Relaxed structures: Pm-3m NdHg(111) on C2/m ZnV2O6(10-1)

4 cells of NdHg(111) on 3 of ZnV2O6(10-1), with [1-21] along [101]; the film is strained by −2.4% and −3.6% in the plane and +3.4% along its normal. The learned potential PET-MAD placed the film on the substrate, for up to three pairs of terminations. DFT then relaxed up to 6 Å on each side of the interface, with the rest of the substrate held and the rest of the film rigid, and the same atoms of each slab alone.

The interface (24 Hg, 24 Nd, 108 O, 36 V and 18 Zn atoms), relaxed in r2SCAN+rVV10:
210
Lattice="0 8.9763 0 -10.4864 0 0 0 0 46.08" pbc="T T F"
O -8.702 5.867 6.839
O -5.207 5.867 6.839
O -1.711 5.867 6.839
O -6.995 3.946 6.976
O -3.499 3.946 6.976
O -0.004 3.946 6.976
O -8.684 8.535 7.364
O -5.189 8.535 7.364
O -1.693 8.535 7.364
V -8.86 3.993 7.513
V -5.365 3.993 7.513
V -1.869 3.993 7.513
O -8.724 2.174 7.624
O -5.229 2.174 7.624
O -1.733 2.174 7.624
Zn -6.993 1.221 7.885
Zn -3.498 1.221 7.885
Zn -0.002 1.221 7.885
V -8.709 7.045 8.044
V -5.214 7.045 8.044
V -1.718 7.045 8.044
O -10.466 6.848 8.639
O -6.971 6.848 8.639
O -3.476 6.848 8.639
O -8.839 4.513 9.069
O -5.344 4.513 9.069
O -1.848 4.513 9.069
O -10.474 0.497 9.71
O -6.979 0.497 9.71
O -3.483 0.497 9.71
O -8.729 7.346 10.121
O -5.234 7.346 10.121
O -1.738 7.346 10.121
O -7.01 2.957 10.649
O -3.515 2.957 10.649
O -0.019 2.957 10.649
V -10.482 7.144 10.674
V -6.987 7.144 10.674
V -3.491 7.144 10.674
Zn -8.734 4.259 10.96
Zn -5.239 4.259 10.96
Zn -1.743 4.259 10.96
V -6.994 1.376 11.144
V -3.499 1.376 11.144
V -0.004 1.376 11.144
O -6.996 5.575 11.219
O -3.5 5.575 11.219
O -0.005 5.575 11.219
O -8.741 1.195 11.692
O -5.246 1.195 11.692
O -1.75 1.195 11.692
O -6.991 8.098 12.078
O -3.496 8.098 12.078
O 0 8.098 12.078
O -8.739 3.813 12.829
O -5.243 3.813 12.829
O -1.748 3.813 12.829
O -6.991 1.74 13.208
O -3.496 1.74 13.208
O 0 1.74 13.208
O -8.739 6.361 13.686
O -5.243 6.361 13.686
O -1.748 6.361 13.686
V -8.739 1.586 13.762
V -5.243 1.586 13.762
V -1.748 1.586 13.762
Zn -6.991 7.67 13.991
Zn -3.496 7.67 13.991
Zn 0 7.67 13.991
V -8.739 4.777 14.22
V -5.243 4.777 14.22
V -1.748 4.777 14.22
O -8.739 0.002 14.295
O -5.243 0.002 14.295
O -1.748 0.002 14.295
O -6.991 4.623 14.773
O -3.496 4.623 14.773
O 0 4.623 14.773
O -8.739 2.55 15.153
O -5.243 2.55 15.153
O -1.748 2.55 15.153
O -6.991 7.241 15.904
O -3.496 7.241 15.904
O 0 7.241 15.904
O -8.739 5.168 16.283
O -5.243 5.168 16.283
O -1.748 5.168 16.283
O -6.991 0.812 16.761
O -3.496 0.812 16.761
O 0 0.812 16.761
V -6.991 5.014 16.837
V -3.496 5.014 16.837
V 0 5.014 16.837
Zn -8.739 2.121 17.066
Zn -5.243 2.121 17.066
Zn -1.748 2.121 17.066
V -6.991 8.204 17.295
V -3.496 8.204 17.295
V 0 8.204 17.295
O -6.991 3.43 17.37
O -3.496 3.43 17.37
O 0 3.43 17.37
O -8.739 8.051 17.848
O -5.243 8.051 17.848
O -1.748 8.051 17.848
O -6.991 5.977 18.228
O -3.496 5.977 18.228
O 0 5.977 18.228
O -8.739 1.692 18.979
O -5.243 1.692 18.979
O -1.748 1.692 18.979
O -10.445 8.587 19.347
O -7.032 8.585 19.348
O -3.495 8.575 19.394
V -5.264 8.395 19.845
V -1.726 8.4 19.847
O -8.742 4.226 19.879
V -8.739 8.324 19.947
O -5.386 4.174 19.96
O -1.615 4.176 19.956
Zn -3.517 5.156 19.972
Zn -6.96 5.444 20.113
Zn -0.041 5.45 20.113
V -5.271 2.505 20.448
V -1.73 2.514 20.446
V -8.741 2.634 20.373
O -8.74 6.722 20.363
O -5.34 6.891 20.49
O -1.644 6.898 20.494
O -3.497 2.504 20.83
O -5.377 0.551 21.188
O -1.616 0.551 21.189
O -10.287 2.514 21.261
O -7.196 2.514 21.262
O -8.738 0.1 21.489
O -3.495 5.051 21.886
O -6.987 5.399 22.134
O -0.003 5.396 22.133
O -5.191 3.012 22.482
O -1.802 3.012 22.48
O -3.497 7.83 22.504
V -3.497 2.732 23.017
Zn -5.172 8.954 22.982
Zn -1.821 8.956 22.983
V -3.495 6.234 23.052
V -6.903 2.782 23.213
V -0.092 2.781 23.213
Zn -8.737 8.189 23.215
O -3.498 1.093 23.493
O -8.74 2.784 23.484
V -6.85 5.873 23.68
V -0.139 5.873 23.679
O -6.803 7.786 23.765
O -0.185 7.786 23.764
O -6.438 1.344 24.056
O -0.557 1.344 24.058
O -4.881 6.056 24.123
O -2.107 6.059 24.122
O -8.738 6.023 24.196
O -6.694 4.13 24.426
O -0.299 4.13 24.426
O -3.496 3.438 24.555
Nd -8.74 4.087 25.539
Nd -6.44 8.894 25.825
Nd -0.551 8.889 25.824
Nd -3.487 5.129 25.886
Hg -3.493 1.356 27.082
Hg -8.738 1.418 27.5
Hg -6.122 6.032 27.528
Hg -0.86 6.03 27.532
Nd -6.01 2.925 28.393
Nd -0.976 2.922 28.395
Nd -8.734 7.409 28.527
Nd -3.492 7.653 28.531
Hg -8.737 4.365 28.98
Hg -3.492 4.584 29.193
Hg -6.18 8.943 29.459
Hg -0.804 8.94 29.462
Nd -3.493 1.582 30.702
Nd -6.135 5.884 30.745
Nd -0.849 5.884 30.747
Nd -8.734 1.566 30.758
Hg -6.114 2.948 31.716
Hg -0.87 2.948 31.716
Hg -8.735 7.436 31.716
Hg -3.492 7.436 31.716
Nd -8.735 4.444 32.85
Nd -3.492 4.444 32.85
Nd -6.114 8.932 32.85
Nd -0.87 8.932 32.85
Hg -8.736 1.445 34.13
Hg -3.492 1.445 34.13
Hg -6.114 5.933 34.13
Hg -0.871 5.933 34.13
Nd -6.118 2.926 35.267
Nd -0.875 2.926 35.267
Nd -8.739 7.414 35.267
Nd -3.496 7.414 35.267
Hg -8.745 4.404 36.533
Hg -3.502 4.404 36.533
Hg -6.123 8.892 36.533
Hg -0.88 8.892 36.533
Nd -8.742 1.405 37.721
Nd -3.499 1.405 37.721
Nd -6.12 5.893 37.721
Nd -0.877 5.893 37.721
Hg -6.121 2.879 38.658
Hg -0.878 2.879 38.658
Hg -8.743 7.367 38.658
Hg -3.5 7.367 38.658

The strained slab of Pm-3m NdHg(111) alone (24 Hg and 24 Nd atoms), relaxed in r2SCAN+rVV10:
48
Lattice="0 8.9763 0 -10.4864 0 0 0 0 25.92" pbc="T T F"
Nd -6.108 8.974 7.015
Nd -0.868 8.972 7.015
Nd -8.729 4.516 7.063
Nd -3.486 4.516 7.061
Hg -8.732 1.497 7.703
Hg -3.488 1.498 7.707
Hg -6.106 5.988 7.968
Hg -0.864 5.988 7.971
Nd -6.113 2.956 9.133
Nd -0.868 2.955 9.132
Nd -8.729 7.521 9.199
Nd -3.487 7.521 9.2
Hg -8.736 4.475 10.197
Hg -3.491 4.473 10.194
Hg -6.109 8.963 10.212
Hg -0.865 8.962 10.211
Nd -8.733 1.502 11.41
Nd -3.489 1.502 11.411
Nd -6.112 5.947 11.446
Nd -0.87 5.947 11.447
Hg -6.112 2.967 12.466
Hg -0.869 2.967 12.466
Hg -8.734 7.455 12.466
Hg -3.491 7.455 12.466
Nd -8.734 4.463 13.601
Nd -3.491 4.463 13.601
Nd -6.112 8.951 13.601
Nd -0.869 8.951 13.601
Hg -8.735 1.464 14.88
Hg -3.491 1.464 14.88
Hg -6.113 5.952 14.88
Hg -0.87 5.952 14.88
Nd -6.117 2.945 16.017
Nd -0.873 2.945 16.017
Nd -8.738 7.434 16.017
Nd -3.495 7.434 16.017
Hg -8.744 4.423 17.283
Hg -3.5 4.423 17.283
Hg -6.122 8.911 17.283
Hg -0.879 8.911 17.283
Nd -8.741 1.424 18.471
Nd -3.497 1.424 18.471
Nd -6.119 5.912 18.471
Nd -0.876 5.912 18.471
Hg -6.12 2.898 19.409
Hg -0.877 2.898 19.409
Hg -8.742 7.386 19.409
Hg -3.499 7.386 19.409
